Relaxed structures from a DFT study of one H2O molecule in amorphous Si2N2O

They can include metastable forms, forms that only their symmetry keeps from distorting, and reference structures, such as a clean host or a free molecule. Many lattices were held, and may come from another functional. Learned potentials proposed many of the starting structures, and made any amorphous part.

A cell of the film with one added H2O (2 H, 44 N, 23 O and 44 Si atoms), relaxed in r2SCAN+rVV10:
113
Lattice="11.3373 0.2535 -0.1666 0.2492 10.9846 -0.1479 -0.1631 -0.1485 10.6137" pbc="T T T"
Si 9.516 6.406 0.105
N 3.454 2.31 0.206
N 6.622 4.733 0.216
O 6.669 9.062 0.215
N 3.686 10.612 0.239
Si 7.11 1.431 0.345
N 10.918 9.67 0.27
Si 10.745 4.358 0.35
Si 0.144 1.754 0.711
N 8.386 0.285 0.853
N 11.032 5.912 0.923
N 4.195 8.084 0.942
N 1 0.547 1.449
O 8.641 6.826 1.377
Si 2.991 5.066 1.468
Si 5.713 8.763 1.493
N 10.742 3.146 1.573
Si 6.162 4.055 1.636
Si 0.587 9.957 1.644
Si 2.826 10.972 1.622
N 6.391 2.248 1.664
Si 3.5 2.727 1.896
N 4.444 4.204 2.046
N 2.033 3.657 2.054
N 2.209 6.44 2.211
N 2.135 9.405 2.169
Si 3.077 7.936 2.287
Si 8.921 10.809 2.345
O 6.414 7.587 2.355
Si 0.486 6.146 2.529
Si 8.006 7.562 2.63
N 3.475 1.183 2.653
N 5.647 9.967 2.733
Si 0.585 3.346 2.938
O 11.252 7.844 2.884
N 8.765 9.131 2.852
N 10.781 10.627 2.87
Si 6.922 2.283 3.299
N 7.074 4.033 3.276
N 8.206 1.094 3.538
Si 10.329 8.99 3.548
Si 4.683 0.439 3.591
N 0.124 4.842 3.675
O 4.024 7.902 3.657
O 0.627 1.973 3.817
N 8.172 6.687 4.063
Si 5.093 9.048 4.187
Si -0.047 0.581 4.312
N 5.647 1.64 4.316
H 4.106 4.354 4.494
Si 7.697 5.044 4.529
N 4.15 10.426 4.587
O 1.402 10.671 4.746
Si 10.765 5.045 5.109
O 10.451 8.989 5.134
O 3.399 4.271 5.155
Si 8.49 1.17 5.27
H 3.116 5.182 5.319
N 10.205 1.32 5.371
N 9.13 4.555 5.442
N 6.34 8.626 5.374
Si 7.427 7.276 5.514
Si 2.811 10.842 5.505
O 11.052 6.508 5.728
N 7.599 2.591 5.808
N 6.656 5.74 5.844
Si 6.17 1.632 5.984
O 0.289 3.565 5.984
N 7.33 0.221 6.127
O 2.722 1.42 6.113
Si 10.952 2.479 6.418
Si 10.389 7.865 6.356
Si 6.786 9.848 6.598
N 8.683 7.687 6.676
Si 8.446 3.676 6.847
O 2.837 9.779 6.753
O 5.36 10.585 6.883
O 5.068 2.28 6.979
Si 3.487 2.052 7.424
Si 6.286 5.469 7.533
N 9.786 2.938 7.611
O 0.527 1.452 7.729
N 11.322 8.285 7.692
Si 4.038 10.199 7.756
O 4.729 5.319 8
O 2.252 6.2 8.032
N 7.363 4.245 8.055
N 7.243 9.339 8.187
N 2.82 3.399 8.258
O 6.75 6.801 8.345
Si 8.024 7.801 8.286
N 3.407 0.751 8.554
Si 3.267 5.05 8.62
Si 10.827 2.215 8.737
Si 1.321 7.361 8.683
O 9.662 9.901 8.794
N 4.66 9.148 8.929
O 2.266 8.54 9.299
Si 10.563 8.502 9.357
N 9.169 7.456 9.511
Si 6.191 9.744 9.454
Si 7.585 3.954 9.791
O 7.693 2.303 9.935
Si 2.297 3.22 9.897
N 10.302 1.206 9.968
O 0.433 7.118 10.018
N 5.726 0.417 10.108
Si 4.007 0.776 10.139
N 0.505 2.903 10.1
N 9.172 4.621 10.137
Si 3.543 8.892 10.189
Si 9.736 10.734 10.166
N 2.764 4.841 10.325

A cell of the film with one added H2O (2 H, 44 N, 23 O and 44 Si atoms), relaxed in r2SCAN+rVV10:
113
Lattice="11.3373 0.2535 -0.1666 0.2492 10.9846 -0.1479 -0.1631 -0.1485 10.6137" pbc="T T T"
Si 9.49 6.466 0.115
N 3.428 2.371 0.217
N 6.601 4.795 0.226
O 6.643 9.123 0.223
N 3.658 10.673 0.245
N 10.892 9.731 0.279
Si 7.084 1.492 0.354
Si 10.721 4.419 0.359
Si 0.117 1.815 0.72
N 8.36 0.346 0.862
N 11.006 5.973 0.934
N 4.17 8.145 0.949
O 8.616 6.885 1.388
N 0.973 0.609 1.459
Si 2.968 5.127 1.473
Si 5.687 8.823 1.501
N 10.716 3.208 1.583
Si 6.135 4.117 1.644
N 6.364 2.309 1.672
Si 0.561 10.018 1.653
Si 2.551 0.049 1.778
Si 3.478 2.791 1.91
N 4.42 4.269 2.046
N 2.008 3.719 2.063
N 2.184 6.501 2.217
N 2.11 9.466 2.177
Si 3.052 7.997 2.294
O 6.389 7.646 2.362
Si 8.895 10.869 2.354
Si 0.463 6.208 2.536
Si 7.979 7.622 2.639
N 3.45 1.244 2.662
N 5.62 10.027 2.742
Si 0.562 3.405 2.946
O 11.227 7.903 2.895
N 8.74 9.191 2.86
N 10.755 10.687 2.879
Si 6.893 2.342 3.307
N 7.048 4.092 3.284
N 8.181 1.155 3.546
Si 4.655 0.498 3.6
Si 10.303 9.051 3.557
N 0.108 4.903 3.689
O 4 7.961 3.663
O 0.602 2.034 3.828
N 8.143 6.745 4.073
Si 11.265 0.894 4.155
Si 5.066 9.107 4.195
N 5.623 1.694 4.325
Si 7.667 5.103 4.537
N 4.122 10.484 4.595
H 4.044 4.657 4.731
O 1.373 10.728 4.756
Si 10.73 5.106 5.117
O 10.422 9.049 5.144
O 3.313 4.256 5.228
Si 8.464 1.23 5.278
N 10.18 1.383 5.379
H 2.668 4.967 5.352
N 6.313 8.684 5.383
N 9.1 4.614 5.45
Si 7.398 7.335 5.523
Si 2.783 10.897 5.514
O 11.023 6.568 5.737
N 7.572 2.65 5.818
N 6.624 5.797 5.853
Si 6.144 1.688 5.992
O 0.264 3.631 5.994
N 7.307 0.279 6.136
O 2.691 1.473 6.124
Si 10.927 2.541 6.427
Si 10.36 7.925 6.366
Si 6.761 9.907 6.606
N 8.655 7.744 6.685
O 2.812 9.835 6.763
Si 8.418 3.734 6.857
O 5.335 10.646 6.889
O 5.041 2.34 6.985
Si 3.46 2.113 7.428
Si 6.258 5.529 7.545
N 9.761 3.001 7.62
O 0.501 1.514 7.739
N 11.293 8.344 7.701
Si 4.013 10.261 7.763
O 4.701 5.378 8.01
O 2.218 6.256 8.039
N 7.338 4.306 8.064
N 7.217 9.399 8.195
N 2.79 3.458 8.266
Si 7.996 7.861 8.296
O 6.721 6.861 8.354
N 3.382 0.813 8.562
Si 3.238 5.11 8.626
Si 10.8 2.277 8.747
Si 1.293 7.419 8.692
O 9.636 9.962 8.804
N 4.635 9.21 8.937
O 2.241 8.595 9.307
Si 10.535 8.563 9.367
N 9.141 7.517 9.521
Si 6.165 9.806 9.463
Si 7.561 4.015 9.8
O 7.668 2.364 9.944
Si 2.272 3.28 9.907
N 10.276 1.268 9.977
O 0.404 7.178 10.027
N 5.7 0.478 10.117
Si 3.98 0.838 10.147
N 0.479 2.964 10.11
N 9.148 4.681 10.144
Si 3.517 8.952 10.196
Si 9.709 10.796 10.175
N 2.736 4.903 10.331

A cell of the film with one added H2O (2 H, 44 N, 23 O and 44 Si atoms), relaxed in r2SCAN+rVV10:
113
Lattice="11.3373 0.2535 -0.1666 0.2492 10.9846 -0.1479 -0.1631 -0.1485 10.6137" pbc="T T T"
Si 9.519 6.404 0.105
N 3.451 2.305 0.21
N 6.624 4.728 0.218
O 6.665 9.071 0.228
N 3.684 10.614 0.243
Si 10.746 4.356 0.34
N 10.917 9.675 0.271
Si 7.113 1.432 0.351
Si 0.145 1.75 0.707
N 8.389 0.288 0.857
N 11.035 5.906 0.917
N 4.195 8.075 0.917
O 8.652 6.816 1.381
N 0.999 0.55 1.456
Si 2.996 5.059 1.477
Si 5.705 8.754 1.505
N 10.735 3.145 1.561
Si 6.16 4.054 1.64
Si 0.586 9.959 1.646
Si 2.827 10.969 1.627
N 6.388 2.246 1.668
Si 3.506 2.72 1.903
N 4.444 4.197 2.037
N 2.036 3.651 2.07
N 2.203 6.436 2.196
N 2.132 9.4 2.161
O 6.42 7.565 2.336
Si 3.075 7.93 2.254
Si 8.916 10.804 2.349
Si 0.486 6.147 2.521
Si 8.005 7.556 2.626
N 3.476 1.176 2.663
N 8.768 9.125 2.847
N 5.625 9.944 2.754
Si 0.571 3.348 2.927
O 11.253 7.843 2.881
N 10.777 10.626 2.871
Si 6.91 2.278 3.306
N 7.072 4.029 3.279
N 8.198 1.086 3.544
Si 10.328 8.987 3.548
Si 4.677 0.411 3.603
O 4.042 7.884 3.586
N 0.12 4.843 3.671
O 0.611 1.982 3.814
Si 11.276 0.841 4.139
N 8.184 6.678 4.06
Si 5.057 9.015 4.234
N 5.642 1.619 4.326
Si 7.69 5.045 4.53
N 4.123 10.411 4.602
O 1.394 10.696 4.745
Si 10.761 5.051 5.107
O 10.454 8.982 5.136
Si 8.484 1.178 5.274
N 6.434 8.668 5.324
N 10.198 1.328 5.37
N 9.126 4.566 5.451
Si 7.461 7.295 5.506
Si 2.795 10.87 5.516
O 11.067 6.509 5.73
N 7.592 2.609 5.794
N 6.644 5.769 5.851
H 4.561 6.818 5.921
Si 6.171 1.638 5.988
O 0.291 3.569 5.979
O 2.734 1.457 6.108
N 7.338 0.249 6.169
O 4.124 7.641 6.2
H 3.192 7.409 6.321
Si 10.952 2.482 6.414
Si 10.4 7.861 6.364
Si 6.797 9.852 6.594
N 8.701 7.673 6.69
Si 8.447 3.675 6.847
O 2.771 9.855 6.794
O 5.354 10.567 6.863
O 5.064 2.302 6.974
Si 3.496 2.041 7.446
N 9.787 2.937 7.609
Si 6.302 5.475 7.55
O 0.532 1.457 7.721
N 11.332 8.279 7.701
Si 4.039 10.188 7.749
O 4.732 5.296 7.985
O 2.258 6.202 8.048
N 7.367 4.241 8.055
N 7.244 9.336 8.187
N 2.825 3.401 8.258
Si 8.029 7.802 8.293
O 6.76 6.795 8.375
N 3.427 0.748 8.56
Si 3.277 5.049 8.64
Si 10.831 2.213 8.732
Si 1.323 7.362 8.706
O 9.664 9.901 8.794
N 4.665 9.159 8.935
O 2.27 8.547 9.294
Si 10.564 8.507 9.366
N 9.176 7.46 9.517
Si 6.195 9.744 9.46
Si 7.588 3.951 9.794
O 7.7 2.302 9.94
Si 2.3 3.215 9.9
N 10.307 1.203 9.961
O 0.437 7.127 10.038
N 5.733 0.419 10.111
Si 4.014 0.772 10.147
N 0.508 2.9 10.096
N 9.174 4.622 10.127
Si 3.549 8.898 10.184
Si 9.734 10.736 10.166
N 2.766 4.836 10.331

A cell of the film with one added H2O (2 H, 44 N, 23 O and 44 Si atoms), relaxed in r2SCAN+rVV10:
113
Lattice="11.3373 0.2535 -0.1666 0.2492 10.9846 -0.1479 -0.1631 -0.1485 10.6137" pbc="T T T"
Si 9.499 6.389 0.107
N 3.476 2.319 0.213
N 6.647 4.711 0.238
O 6.657 9.073 0.211
N 10.929 9.671 0.246
Si 10.757 4.357 0.336
N 3.707 10.611 0.273
Si 7.112 1.421 0.355
Si 0.167 1.755 0.684
N 8.397 0.297 0.893
N 11.031 5.912 0.91
N 4.197 8.078 0.963
N 1.01 0.538 1.418
O 8.64 6.817 1.383
Si 3.034 5.082 1.458
Si 5.713 8.78 1.504
N 10.77 3.143 1.555
Si 0.596 9.957 1.635
Si 2.834 10.982 1.642
N 6.428 2.228 1.689
Si 6.196 4.033 1.665
Si 3.527 2.743 1.904
N 2.062 3.689 2.031
N 4.476 4.209 2.041
N 2.218 6.447 2.187
N 2.136 9.409 2.173
Si 3.075 7.938 2.299
O 6.424 7.606 2.36
Si 8.918 10.816 2.396
Si 0.501 6.153 2.505
Si 8.014 7.567 2.635
N 3.478 1.199 2.662
N 5.641 9.98 2.749
O 11.277 7.858 2.846
Si 0.619 3.371 2.906
N 8.791 9.123 2.855
N 10.8 10.642 2.854
Si 6.976 2.249 3.334
N 7.14 4.005 3.287
Si 10.361 8.997 3.531
Si 4.692 0.468 3.61
N 8.199 1.023 3.642
O 0.78 1.995 3.75
N 0.136 4.857 3.657
O 4.005 7.912 3.666
N 8.177 6.688 4.067
Si -0.01 0.662 4.248
Si 5.072 9.051 4.189
N 5.622 1.719 4.305
Si 7.731 5.04 4.525
N 4.143 10.442 4.598
O 1.384 10.704 4.737
Si 10.787 5.06 5.099
O 10.498 8.956 5.115
N 10.246 1.538 5.203
N 9.153 4.556 5.446
N 6.276 8.568 5.385
Si 8.542 1.016 5.475
Si 7.409 7.261 5.511
Si 2.792 10.851 5.507
O 11.067 6.511 5.749
N 6.679 5.707 5.843
N 7.662 2.489 5.936
N 7.094 0.168 6.027
Si 6.156 1.646 5.962
O 0.377 3.632 5.973
O 2.711 1.43 6.126
Si 10.992 2.554 6.365
Si 10.38 7.855 6.354
Si 6.644 9.819 6.583
H 10.613 10.915 6.626
N 8.676 7.689 6.673
O 9.649 11.018 6.707
O 2.735 9.791 6.764
Si 8.473 3.678 6.859
O 5.225 10.508 6.923
O 5.042 2.26 6.981
Si 3.477 2.02 7.455
Si 6.291 5.446 7.524
N 9.863 3.025 7.6
H 9.378 10.517 7.575
O 0.513 1.426 7.674
N 11.291 8.341 7.704
Si 3.926 10.158 7.802
O 4.722 5.293 7.954
O 2.261 6.24 8.047
N 7.378 4.245 8.066
N 7.197 9.328 8.16
N 2.819 3.4 8.252
O 6.724 6.79 8.335
Si 7.992 7.791 8.276
N 3.348 0.733 8.593
Si 3.267 5.061 8.608
Si 10.854 2.228 8.705
Si 1.313 7.39 8.683
O 9.564 9.905 8.858
N 4.613 9.117 8.955
O 2.217 8.582 9.347
Si 10.542 8.474 9.382
Si 6.155 9.735 9.442
N 9.141 7.449 9.511
Si 7.591 3.936 9.795
N 10.318 1.203 9.935
O 7.701 2.28 9.931
Si 2.322 3.227 9.902
O 0.41 7.088 9.995
N 5.724 0.415 10.099
N 0.53 2.895 10.082
N 9.177 4.607 10.132
Si 4.008 0.773 10.157
Si 3.523 8.889 10.232
Si 9.734 10.761 10.219
N 2.792 4.851 10.314

A cell of the film with one added H2O (2 H, 44 N, 23 O and 44 Si atoms), relaxed in r2SCAN+rVV10:
113
Lattice="11.3373 0.2535 -0.1666 0.2492 10.9846 -0.1479 -0.1631 -0.1485 10.6137" pbc="T T T"
Si 9.539 6.493 0.083
N 3.441 2.337 0.182
N 6.627 4.831 0.211
O 6.706 9.121 0.201
N 3.666 10.614 0.172
Si 7.107 1.518 0.341
Si 10.745 4.43 0.343
N 10.85 9.758 0.313
Si 0.139 1.82 0.69
N 8.373 0.374 0.849
N 11.058 5.989 0.888
N 4.244 8.126 0.936
N 0.999 0.62 1.437
O 8.683 6.917 1.367
Si 3.005 5.121 1.451
Si 5.752 8.82 1.483
N 10.749 3.218 1.562
Si 6.164 4.137 1.624
Si 0.579 10.034 1.636
Si 2.825 11.015 1.562
N 6.388 2.332 1.652
Si 3.516 2.777 1.867
N 2.051 3.712 2.047
N 4.449 4.256 2.007
N 2.136 9.459 2.133
N 2.226 6.504 2.183
O 6.449 7.647 2.348
Si 3.096 7.997 2.264
Si 8.933 10.888 2.335
Si 0.503 6.225 2.503
N 3.498 1.217 2.597
Si 8.04 7.639 2.623
N 5.678 10.028 2.714
Si 0.595 3.413 2.915
O 11.264 7.917 2.877
N 8.783 9.213 2.859
N 10.798 10.71 2.879
Si 6.927 2.364 3.283
N 7.082 4.111 3.256
N 8.223 1.185 3.518
Si 10.35 9.071 3.548
Si 4.702 0.496 3.553
N 0.136 4.914 3.643
O 4.042 7.977 3.632
O 0.654 2.049 3.81
N 8.196 6.757 4.052
Si 5.115 9.111 4.166
Si -0.026 0.662 4.31
N 5.658 1.694 4.293
Si 7.699 5.12 4.508
N 4.17 10.492 4.558
O 1.413 10.747 4.763
Si 10.765 5.128 5.071
O 10.476 9.073 5.138
Si 8.51 1.263 5.244
N 10.222 1.416 5.361
N 9.134 4.626 5.417
N 6.364 8.699 5.356
Si 7.443 7.346 5.496
Si 2.842 10.911 5.482
O 11.05 6.59 5.675
N 7.599 2.671 5.788
N 6.665 5.817 5.83
Si 6.186 1.687 5.958
O 0.302 3.663 5.958
N 7.378 0.296 6.102
O 2.749 1.49 6.098
Si 10.399 7.926 6.339
Si 10.934 2.598 6.397
Si 6.846 9.918 6.571
N 8.695 7.759 6.658
O 2.894 9.848 6.737
Si 8.427 3.771 6.827
O 5.422 10.679 6.831
O 5.082 2.372 6.935
Si 3.525 2.092 7.42
Si 6.274 5.563 7.517
N 9.774 3.053 7.593
O 0.508 1.584 7.713
N 11.328 8.288 7.694
Si 4.124 10.263 7.715
N 7.346 4.334 8.042
O 4.694 5.428 7.953
O 2.083 6.062 7.985
N 2.85 3.425 8.245
N 7.288 9.424 8.169
H 0.892 10.826 8.157
O 6.756 6.888 8.331
Si 8.048 7.873 8.272
N 3.469 0.796 8.521
Si 3.25 5.081 8.591
Si 10.795 2.336 8.736
Si 1.296 7.297 8.675
O 9.679 10.002 8.786
N 4.736 9.225 8.895
H 1.696 9.744 8.856
O 1.066 10.452 9.034
O 2.505 8.277 9.176
Si 10.589 8.632 9.358
Si 6.247 9.825 9.449
N 9.205 7.54 9.488
Si 7.578 4.044 9.78
O 7.659 2.392 9.912
Si 2.302 3.263 9.881
N 10.226 1.35 9.97
N 5.733 0.479 10.12
Si 4.008 0.805 10.121
N 0.507 2.98 10.087
N 9.173 4.701 10.125
O 0.475 7.304 10.076
Si 3.632 8.876 10.146
Si 9.728 10.837 10.163
N 2.774 4.886 10.305

A cell of the film with one added H2O (2 H, 44 N, 23 O and 44 Si atoms), relaxed in r2SCAN+rVV10:
113
Lattice="11.3373 0.2535 -0.1666 0.2492 10.9846 -0.1479 -0.1631 -0.1485 10.6137" pbc="T T T"
Si 9.47 6.339 0.185
N 3.407 2.241 0.289
N 6.583 4.667 0.302
O 6.624 8.995 0.294
N 10.871 9.604 0.349
N 3.638 10.544 0.317
Si 7.063 1.364 0.425
Si 10.702 4.29 0.423
Si 0.097 1.684 0.785
N 8.34 0.219 0.933
N 10.988 5.842 1.004
N 4.15 8.016 1.019
N 0.953 0.481 1.529
Si 2.948 4.999 1.538
O 8.6 6.756 1.461
N 10.69 3.077 1.645
Si 5.667 8.694 1.571
N 6.341 2.179 1.744
Si 6.115 3.988 1.719
Si 0.541 9.89 1.722
Si 2.781 10.905 1.7
Si 3.459 2.659 1.98
N 1.99 3.59 2.146
N 4.397 4.14 2.123
N 2.089 9.337 2.247
N 2.165 6.372 2.287
O 6.37 7.516 2.431
Si 3.033 7.868 2.365
Si 8.874 10.74 2.424
Si 0.445 6.08 2.605
N 3.429 1.115 2.735
Si 7.959 7.492 2.71
N 5.602 9.897 2.812
N 8.721 9.062 2.931
N 10.736 10.559 2.949
Si 0.531 3.273 3.006
O 11.207 7.773 2.965
Si 6.873 2.213 3.379
N 7.029 3.962 3.356
N 8.162 1.026 3.617
Si 10.284 8.922 3.627
Si 4.637 0.368 3.671
O 3.981 7.832 3.731
N 0.092 4.771 3.759
O 0.579 1.908 3.896
N 8.123 6.615 4.144
Si 11.244 0.765 4.224
Si 5.046 8.976 4.266
N 5.604 1.564 4.398
Si 7.643 4.974 4.609
N 4.103 10.354 4.665
H 3.79 4.577 4.825
O 1.355 10.604 4.825
Si 10.703 4.983 5.185
O 10.405 8.923 5.214
Si 8.444 1.1 5.349
N 10.161 1.257 5.449
H 2.366 4.312 5.388
N 9.08 4.483 5.52
N 6.294 8.555 5.453
O 3.307 4.157 5.553
Si 7.378 7.206 5.595
Si 2.765 10.77 5.585
O 10.998 6.442 5.803
N 7.554 2.52 5.89
N 6.608 5.668 5.927
Si 6.126 1.559 6.064
O 0.25 3.508 6.059
N 7.289 0.149 6.207
O 2.676 1.347 6.192
Si 10.341 7.8 6.437
Si 10.908 2.415 6.495
Si 6.741 9.777 6.676
N 8.636 7.619 6.755
O 2.791 9.71 6.834
Si 8.397 3.606 6.929
O 5.314 10.514 6.958
O 5.031 2.205 7.067
Si 3.446 1.986 7.497
Si 6.237 5.4 7.618
N 9.746 2.878 7.688
O 0.484 1.39 7.804
N 11.273 8.216 7.773
Si 3.993 10.132 7.834
N 7.318 4.177 8.136
O 4.691 5.249 8.106
O 2.195 6.129 8.114
N 2.769 3.326 8.337
N 7.197 9.272 8.266
O 6.706 6.733 8.425
Si 7.978 7.734 8.366
N 3.362 0.685 8.631
Si 3.216 4.98 8.684
Si 10.783 2.149 8.813
Si 1.273 7.293 8.763
O 9.614 9.833 8.873
N 4.614 9.081 9.008
Si 10.515 8.435 9.437
O 2.219 8.472 9.378
Si 6.145 9.677 9.533
N 9.122 7.39 9.592
Si 7.539 3.887 9.873
N 10.256 1.137 10.041
O 7.649 2.236 10.017
Si 2.255 3.151 9.976
O 0.384 7.053 10.1
N 5.68 0.35 10.188
Si 3.96 0.709 10.217
N 0.46 2.834 10.179
N 9.128 4.555 10.212
Si 9.688 10.667 10.244
Si 3.497 8.824 10.267
N 2.714 4.772 10.4
